Relaxed structures: R-3m RbPrSe2(10-14) on I-42d CuBS2(101)

3 cells of RbPrSe2(10-14) on 5 of CuBS2(101), with [12-3-1] along [10-1]; the film is strained by +4.9% and −1.1% in the plane and −0.4% along its normal. The learned potential PET-MAD placed the film on the substrate, for up to three pairs of terminations. DFT then relaxed up to 6 Å on each side of the interface, with the rest of the substrate held and the rest of the film rigid, and the same atoms of each slab alone.

The interface (50 B, 50 Cu, 18 Pr, 18 Rb, 100 S and 36 Se atoms), relaxed in r2SCAN+rVV10:
272
Lattice="0 10.2938 0 -12.4358 5.1469 0 0 0 53.76" pbc="T T F"
S -3.763 3.147 7.3
S -11.225 8.294 7.3
S -6.25 8.294 7.3
S -1.276 8.294 7.3
S -8.737 13.441 7.3
S -1.509 1.064 7.929
S -8.97 6.211 7.929
S -3.996 6.211 7.929
S -11.457 11.358 7.929
S -6.483 11.358 7.929
B -9.681 4.503 8.117
B -4.706 4.503 8.117
B -12.168 9.65 8.117
B -7.193 9.65 8.117
B -2.219 9.65 8.117
B -2.511 2.561 8.605
B -9.972 7.708 8.605
B -4.998 7.708 8.605
B -0.024 7.708 8.605
B -7.485 12.855 8.605
S -6.295 4.152 8.947
S -1.321 4.152 8.947
S -8.783 9.299 8.947
S -3.808 9.299 8.947
S -11.27 14.446 8.947
Cu -0.063 0.728 9.675
Cu -7.524 5.875 9.675
Cu -2.55 5.875 9.675
Cu -10.011 11.022 9.675
Cu -5.037 11.022 9.675
S -3.459 2.241 10.262
S -10.921 7.388 10.262
S -5.946 7.388 10.262
S -0.972 7.388 10.262
S -8.433 12.535 10.262
Cu -4.967 3.855 10.756
Cu -12.429 9.002 10.756
Cu -7.454 9.002 10.756
Cu -2.48 9.002 10.756
Cu -9.942 14.149 10.756
S -8.708 5.572 11.569
S -3.734 5.572 11.569
S -11.195 10.719 11.569
S -6.221 10.719 11.569
S -1.246 10.719 11.569
B -2.49 1.873 11.888
B -9.952 7.02 11.888
B -4.977 7.02 11.888
B -0.003 7.02 11.888
B -7.465 12.167 11.888
S -6.481 3.468 12.424
S -1.506 3.468 12.424
S -8.968 8.615 12.424
S -3.994 8.615 12.424
S -11.455 13.762 12.424
B -7.462 5.055 12.968
B -2.487 5.055 12.968
B -9.949 10.202 12.968
B -4.974 10.202 12.968
B 0 10.202 12.968
S -11.192 6.515 13.282
S -6.218 6.515 13.282
S -1.244 6.515 13.282
S -8.705 11.662 13.282
S -3.731 11.662 13.282
Cu -4.974 3.083 14.057
Cu 0 3.083 14.057
Cu -7.462 8.229 14.057
Cu -2.487 8.229 14.057
Cu -9.949 13.376 14.057
S -8.442 4.67 14.601
S -3.468 4.67 14.601
S -10.929 9.817 14.601
S -5.955 9.817 14.601
S -0.981 9.817 14.601
Cu -2.487 1.11 15.145
Cu -9.949 6.257 15.145
Cu -4.974 6.257 15.145
Cu 0 6.257 15.145
Cu -7.462 11.404 15.145
S -6.218 2.824 15.92
S -1.244 2.824 15.92
S -8.705 7.971 15.92
S -3.731 7.971 15.92
S -11.192 13.118 15.92
B -7.462 4.284 16.234
B -2.487 4.284 16.234
B -9.949 9.431 16.234
B -4.974 9.431 16.234
B 0 9.431 16.234
S -11.455 5.872 16.779
S -6.481 5.872 16.779
S -1.506 5.872 16.779
S -8.968 11.018 16.779
S -3.994 11.018 16.779
B -4.974 2.312 17.323
B 0 2.312 17.323
B -7.462 7.459 17.323
B -2.487 7.459 17.323
B -9.949 12.606 17.323
S -8.705 3.772 17.637
S -3.731 3.772 17.637
S -11.192 8.919 17.637
S -6.218 8.919 17.637
S -1.244 8.919 17.637
Cu -9.949 5.486 18.412
Cu -4.974 5.486 18.412
Cu 0 5.486 18.412
Cu -7.462 10.633 18.412
Cu -2.487 10.633 18.412
S -0.981 1.927 18.956
S -8.442 7.074 18.956
S -3.468 7.074 18.956
S -10.929 12.22 18.956
S -5.955 12.22 18.956
Cu -7.462 3.514 19.5
Cu -2.487 3.514 19.5
Cu -9.949 8.661 19.5
Cu -4.974 8.661 19.5
Cu 0 8.661 19.5
S -11.192 5.228 20.275
S -6.218 5.228 20.275
S -1.244 5.228 20.275
S -8.705 10.375 20.275
S -3.731 10.375 20.275
B 0 1.541 20.589
B -7.462 6.688 20.589
B -2.487 6.688 20.589
B -9.949 11.835 20.589
B -4.974 11.835 20.589
S -3.994 3.128 21.134
S -11.455 8.275 21.134
S -6.481 8.275 21.134
S -1.506 8.275 21.134
S -8.968 13.422 21.134
B -9.949 4.716 21.678
B -4.974 4.716 21.678
B 0 4.716 21.678
B -7.462 9.863 21.678
B -2.487 9.863 21.678
S -1.244 1.029 21.992
S -8.705 6.176 21.992
S -3.731 6.176 21.992
S -11.192 11.323 21.992
S -6.218 11.323 21.992
Cu -2.487 2.743 22.767
Cu -9.949 7.89 22.767
Cu -4.974 7.89 22.767
Cu 0 7.89 22.767
Cu -7.462 13.037 22.767
S -5.981 4.342 23.301
S -0.983 4.324 23.322
S -8.457 9.484 23.311
S -3.469 9.462 23.328
S -10.924 14.633 23.334
Cu -0.032 0.742 23.888
Cu -7.514 5.895 23.872
Cu -2.508 5.898 23.891
Cu -5.011 11.022 23.873
Cu -9.979 11.057 23.878
S -3.787 2.491 24.552
S -11.186 7.621 24.594
S -6.251 7.627 24.564
S -1.223 7.618 24.633
S -8.715 12.782 24.584
B -5.032 3.924 24.943
B -7.462 9.084 24.935
B -2.477 9.043 24.965
B -12.425 9.062 24.953
B -9.925 14.23 24.971
S -4.054 5.509 25.492
S -11.469 10.648 25.515
S -6.525 10.671 25.501
S -1.558 10.655 25.501
S -8.93 5.506 25.567
B -2.625 1.962 25.977
B -9.966 7.125 26.012
B -5.07 7.112 25.97
B -7.541 12.279 26.036
B -0.029 7.09 26.078
S -1.293 3.388 26.331
S -6.287 3.469 26.356
S -3.752 8.504 26.38
S -8.689 8.56 26.359
S -11.143 13.703 26.422
Cu -4.783 10.424 26.749
Cu -12.238 5.323 26.771
Cu -2.323 5.315 26.814
Cu -9.776 10.419 26.845
Cu -7.583 5.242 27.48
S -3.412 1.63 27.621
S -5.903 6.757 27.618
S -10.8 6.798 27.657
S -8.381 11.903 27.659
S -0.802 6.679 27.759
Cu -0.374 2.458 28.105
Cu -4.937 3.215 28.12
Cu -2.786 7.537 28.148
Cu -9.36 13.871 28.055
Cu -7.435 8.26 28.203
Se -8.697 5.022 29.828
Rb -12.187 13.907 30.078
Pr -1.665 4.606 30.222
Se -0.623 1.867 30.349
Pr -5.926 6.118 30.328
Pr -10.157 7.875 30.292
Rb -3.961 10.477 30.296
Se -4.554 3.579 30.385
Se -3.103 7.295 30.496
Se -7.311 8.849 30.476
Se -11.194 10.588 30.516
Rb -7.658 12.19 30.582
Se -1.753 4.545 33.209
Se -5.913 6.193 33.323
Se -10.077 7.84 33.279
Rb -9.266 4.565 33.379
Pr -11.311 10.626 33.449
Rb -0.986 1.217 33.518
Pr -3.019 7.232 33.474
Pr -7.208 8.864 33.496
Rb -5.011 2.946 33.577
Se -0.132 8.216 33.63
Se -4.334 9.927 33.657
Se -8.422 11.598 33.71
Se -3.038 7.188 36.462
Se -7.183 8.904 36.462
Se -11.328 10.619 36.462
Rb -2.196 3.9 36.646
Rb -6.342 5.616 36.646
Rb -10.487 7.331 36.646
Pr -0.126 8.191 36.647
Pr -4.271 9.906 36.647
Pr -8.416 11.622 36.647
Se -1.356 0.615 36.83
Se -5.501 2.331 36.83
Se -9.646 4.046 36.83
Se -0.066 8.192 39.643
Se -4.211 9.907 39.643
Se -8.356 11.623 39.643
Pr -1.299 0.616 39.829
Pr -5.444 2.332 39.829
Pr -9.589 4.047 39.829
Rb -3.37 6.619 39.828
Rb -7.515 8.335 39.828
Rb -11.66 10.051 39.828
Se -2.529 3.334 40.012
Se -6.674 5.05 40.012
Se -10.82 6.766 40.012
Se -1.263 0.652 42.872
Se -5.408 2.368 42.872
Se -9.553 4.084 42.872
Rb -0.413 7.701 43.041
Rb -4.558 9.417 43.041
Rb -8.703 11.133 43.041
Pr -2.516 3.357 43.058
Pr -6.662 5.073 43.058
Se -3.747 6.124 43.135
Pr -10.807 6.788 43.058
Se -7.892 7.839 43.135
Se -12.038 9.555 43.135
Se -2.428 3.511 46.039
Se -6.574 5.226 46.039
Pr -3.655 6.281 46.032
Se -10.719 6.942 46.039
Pr -7.801 7.996 46.032
Pr -11.946 9.712 46.032
Se -0.834 7.153 46.404
Se -4.979 8.868 46.404
Rb -1.608 10.478 46.351
Se -9.124 10.584 46.404
Rb -5.753 12.193 46.351
Rb -9.899 13.909 46.351

The strained slab of R-3m RbPrSe2(10-14) alone (18 Pr, 18 Rb and 36 Se atoms), relaxed in r2SCAN+rVV10:
72
Lattice="0 10.2938 0 -12.4358 5.1469 0 0 0 30.24" pbc="T T F"
Se -0.517 1.773 7.008
Se -4.664 3.489 7.006
Se -8.808 5.205 7.006
Rb -3.9 10.437 6.998
Rb -8.04 12.157 7.001
Rb -12.189 13.869 7.002
Se -3.085 7.12 7.349
Se -7.23 8.836 7.349
Se -11.376 10.551 7.349
Pr -1.852 4.361 7.394
Pr -5.996 6.079 7.393
Pr -10.142 7.794 7.393
Se -1.76 4.51 10.249
Se -5.904 6.226 10.249
Se -10.05 7.942 10.249
Rb -0.967 1.202 10.343
Rb -5.114 2.916 10.337
Rb -9.259 4.631 10.338
Pr -2.996 7.273 10.324
Pr -7.141 8.989 10.325
Pr -11.286 10.704 10.324
Se -0.12 8.248 10.502
Se -4.265 9.963 10.502
Se -8.41 11.679 10.502
Se -2.994 7.274 13.343
Se -7.139 8.989 13.343
Se -11.284 10.705 13.343
Rb -2.152 3.986 13.528
Rb -6.298 5.702 13.528
Rb -10.443 7.417 13.528
Pr -0.081 8.276 13.529
Pr -4.227 9.992 13.529
Pr -8.372 11.708 13.529
Se -1.312 0.701 13.712
Se -5.457 2.417 13.712
Se -9.602 4.132 13.712
Se -0.021 8.277 16.525
Se -4.167 9.993 16.525
Se -8.312 11.709 16.525
Pr -1.255 0.702 16.711
Pr -5.4 2.417 16.711
Pr -9.545 4.133 16.711
Rb -3.326 6.705 16.71
Rb -7.471 8.421 16.71
Rb -11.616 10.136 16.71
Se -2.485 3.42 16.893
Se -6.63 5.136 16.893
Se -10.775 6.851 16.893
Se -1.219 0.738 19.753
Se -5.364 2.454 19.753
Se -9.509 4.169 19.753
Pr -2.472 3.443 19.94
Pr -6.617 5.159 19.94
Pr -10.763 6.874 19.94
Rb -0.368 7.787 19.923
Rb -4.514 9.503 19.923
Rb -8.659 11.218 19.923
Se -3.703 6.21 20.017
Se -7.848 7.925 20.017
Se -11.993 9.641 20.017
Se -2.384 3.597 22.921
Se -6.529 5.312 22.921
Pr -3.611 6.366 22.913
Se -10.675 7.028 22.921
Pr -7.757 8.082 22.913
Pr -11.902 9.798 22.913
Rb -1.564 10.563 23.232
Rb -5.709 12.279 23.232
Rb -9.855 13.995 23.232
Se -0.79 7.238 23.286
Se -4.935 8.954 23.286
Se -9.08 10.67 23.286

The interface (50 B, 50 Cu, 18 Pr, 18 Rb, 100 S and 36 Se atoms), relaxed in r2SCAN+rVV10:
272
Lattice="0 10.2938 0 -12.4358 5.1469 0 0 0 53.76" pbc="T T F"
S -10.596 5.088 7.147
S -5.622 5.088 7.147
S -0.648 5.088 7.147
S -8.109 10.235 7.147
S -3.135 10.235 7.147
Cu -7.375 3.954 7.298
Cu -2.4 3.954 7.298
Cu -9.862 9.101 7.298
Cu -4.887 9.101 7.298
Cu -12.349 14.247 7.298
Cu -12.195 6.356 8.119
Cu -7.221 6.356 8.119
Cu -2.246 6.356 8.119
Cu -9.708 11.503 8.119
Cu -4.734 11.503 8.119
S -3.783 3.138 8.668
S -11.245 8.284 8.668
S -6.271 8.284 8.668
S -1.296 8.284 8.668
S -8.758 13.431 8.668
B -9.994 4.648 8.913
B -5.02 4.648 8.913
B -0.045 4.648 8.913
B -7.507 9.795 8.913
B -2.533 9.795 8.913
S -1.505 1.075 9.485
S -8.966 6.222 9.485
S -3.992 6.222 9.485
S -11.454 11.369 9.485
S -6.479 11.369 9.485
B -2.477 2.661 10.046
B -9.938 7.808 10.046
B -4.964 7.808 10.046
B -12.426 12.955 10.046
B -7.451 12.955 10.046
S -6.227 4.126 10.356
S -1.253 4.126 10.356
S -8.715 9.273 10.356
S -3.74 9.273 10.356
S -11.202 14.42 10.356
Cu -0.012 0.695 11.127
Cu -7.474 5.842 11.127
Cu -2.5 5.842 11.127
Cu -9.961 10.989 11.127
Cu -4.987 10.989 11.127
S -3.46 2.265 11.671
S -10.921 7.412 11.671
S -5.947 7.412 11.671
S -0.973 7.412 11.671
S -8.434 12.559 11.671
Cu -4.974 3.853 12.215
Cu 0 3.853 12.215
Cu -7.462 9 12.215
Cu -2.487 9 12.215
Cu -9.949 14.147 12.215
S -8.705 5.567 12.99
S -3.731 5.567 12.99
S -11.192 10.714 12.99
S -6.218 10.714 12.99
S -1.244 10.714 12.99
B -2.487 1.881 13.304
B -9.949 7.027 13.304
B -4.974 7.027 13.304
B 0 7.028 13.304
B -7.462 12.174 13.304
S -6.481 3.468 13.848
S -1.506 3.468 13.848
S -8.968 8.615 13.848
S -3.994 8.615 13.848
S -11.455 13.762 13.848
B -7.462 5.055 14.393
B -2.487 5.055 14.393
B -9.949 10.202 14.393
B -4.974 10.202 14.393
B 0 10.202 14.393
S -11.192 6.515 14.707
S -6.218 6.515 14.707
S -1.244 6.515 14.707
S -8.705 11.662 14.707
S -3.731 11.662 14.707
Cu -4.974 3.083 15.481
Cu 0 3.083 15.481
Cu -7.462 8.229 15.481
Cu -2.487 8.229 15.481
Cu -9.949 13.376 15.481
S -8.442 4.67 16.026
S -3.468 4.67 16.026
S -10.929 9.817 16.026
S -5.955 9.817 16.026
S -0.981 9.817 16.026
Cu -2.487 1.11 16.57
Cu -9.949 6.257 16.57
Cu -4.974 6.257 16.57
Cu 0 6.257 16.57
Cu -7.462 11.404 16.57
S -6.218 2.824 17.345
S -1.244 2.824 17.345
S -8.705 7.971 17.345
S -3.731 7.971 17.345
S -11.192 13.118 17.345
B -7.462 4.284 17.659
B -2.487 4.284 17.659
B -9.949 9.431 17.659
B -4.974 9.431 17.659
B 0 9.431 17.659
S -11.455 5.872 18.203
S -6.481 5.872 18.203
S -1.506 5.872 18.203
S -8.968 11.018 18.203
S -3.994 11.018 18.203
B -4.974 2.312 18.748
B 0 2.312 18.748
B -7.462 7.459 18.748
B -2.487 7.459 18.748
B -9.949 12.606 18.748
S -8.705 3.772 19.062
S -3.731 3.772 19.062
S -11.192 8.919 19.062
S -6.218 8.919 19.062
S -1.244 8.919 19.062
Cu -9.949 5.486 19.836
Cu -4.974 5.486 19.836
Cu 0 5.486 19.836
Cu -7.462 10.633 19.836
Cu -2.487 10.633 19.836
S -0.981 1.927 20.381
S -8.442 7.074 20.381
S -3.468 7.074 20.381
S -10.929 12.22 20.381
S -5.955 12.22 20.381
Cu -7.462 3.514 20.925
Cu -2.487 3.514 20.925
Cu -9.949 8.661 20.925
Cu -4.974 8.661 20.925
Cu 0 8.661 20.925
S -11.192 5.228 21.7
S -6.218 5.228 21.7
S -1.244 5.228 21.7
S -8.705 10.375 21.7
S -3.731 10.375 21.7
B 0 1.541 22.014
B -7.462 6.688 22.014
B -2.487 6.688 22.014
B -9.949 11.835 22.014
B -4.974 11.835 22.014
S -3.994 3.128 22.558
S -11.455 8.275 22.558
S -6.481 8.275 22.558
S -1.506 8.275 22.558
S -8.968 13.422 22.558
B -9.951 4.724 23.097
B -4.982 4.728 23.102
B -0.015 4.723 23.102
B -7.469 9.861 23.091
B -2.503 9.864 23.102
S -1.255 1.024 23.417
S -8.695 6.162 23.438
S -3.736 6.171 23.428
S -11.2 11.32 23.424
S -6.228 11.322 23.417
Cu -2.503 2.731 24.231
Cu -9.96 7.867 24.231
Cu -4.976 7.88 24.205
Cu -7.468 13.035 24.247
Cu -0.033 7.867 24.27
S -5.944 4.359 24.732
S -1.005 4.364 24.719
S -8.433 9.476 24.705
S -3.49 9.489 24.711
S -10.93 14.639 24.712
Cu -0.075 0.7 25.3
Cu -9.993 10.991 25.305
Cu -5.021 11.034 25.302
Cu -2.641 5.84 25.368
Cu -7.472 5.92 25.356
S -3.801 2.449 26.035
S -11.307 7.581 25.992
S -1.39 7.562 26.018
S -8.802 12.733 26.023
S -6.207 7.629 26.057
B -0.022 4.027 26.34
B -7.445 9.083 26.33
B -4.979 4.047 26.394
B -2.564 9.153 26.369
B -9.974 14.318 26.359
B -9.711 7.247 26.794
B -12.218 12.368 26.784
B -7.205 12.372 26.823
B -2.237 2.053 26.875
S -8.989 5.538 27.04
S -1.516 10.648 27.021
S -11.472 10.677 27.014
S -6.498 10.66 26.992
S -4.021 5.52 27.134
B -5 7.252 27.538
S -8.784 8.592 27.607
S -11.288 13.736 27.608
S -6.256 3.423 27.651
S -1.274 3.422 27.661
S -3.741 8.681 27.758
Se -5.818 7.172 29.44
Rb -1.895 9.171 30.329
Rb -6.305 10.82 30.315
Pr -4.32 4.68 30.427
Se -1.616 5.809 30.429
Pr -8.682 6.539 30.46
Rb -10.497 12.482 30.494
Se -3.108 2.041 30.612
Pr -0.222 3.239 30.645
Se -11.416 5.606 30.64
Se -9.887 9.211 30.628
Se -7.379 3.821 30.748
Se -4.423 4.795 33.366
Se -8.505 6.542 33.401
Rb -5.129 8.094 33.539
Pr -3.17 2.047 33.616
Se -0.32 3.061 33.556
Pr -7.307 3.786 33.614
Pr -11.432 5.516 33.635
Rb -1.062 6.369 33.667
Se -1.882 9.648 33.8
Rb -9.348 9.812 33.752
Se -6.042 11.336 33.809
Se -10.207 13.101 33.844
Se -3.149 2.087 36.626
Se -7.294 3.803 36.626
Se -11.439 5.519 36.626
Rb -3.99 5.375 36.81
Rb -8.135 7.091 36.81
Rb -12.28 8.807 36.81
Pr -1.915 9.663 36.811
Pr -6.061 11.379 36.811
Pr -10.206 13.094 36.811
Se -0.685 6.945 36.994
Se -4.83 8.66 36.994
Se -8.976 10.376 36.994
Se -1.976 9.662 39.807
Se -6.121 11.378 39.807
Se -10.266 13.093 39.807
Rb -2.817 2.656 39.992
Rb -6.962 4.372 39.992
Rb -11.107 6.087 39.992
Pr -0.742 6.944 39.993
Pr -4.888 8.659 39.993
Pr -9.033 10.375 39.993
Se -3.657 5.941 40.176
Se -7.803 7.657 40.176
Se -11.948 9.372 40.176
Se -0.778 6.908 43.036
Se -4.923 8.623 43.036
Se -9.069 10.339 43.036
Pr -3.67 5.918 43.222
Pr -7.815 7.634 43.222
Pr -11.961 9.35 43.222
Rb -1.629 10.152 43.206
Rb -5.774 11.868 43.206
Rb -9.919 13.584 43.206
Se -2.439 3.152 43.299
Se -6.585 4.867 43.299
Se -10.73 6.583 43.299
Pr -2.531 2.995 46.196
Pr -6.676 4.711 46.196
Se -3.758 5.765 46.204
Pr -10.822 6.426 46.196
Se -7.903 7.48 46.204
Se -12.049 9.196 46.204
Rb -0.433 7.376 46.515
Rb -4.578 9.092 46.515
Rb -8.723 10.807 46.515
Se -1.207 10.701 46.568
Se -5.352 12.417 46.568
Se -9.498 14.132 46.568
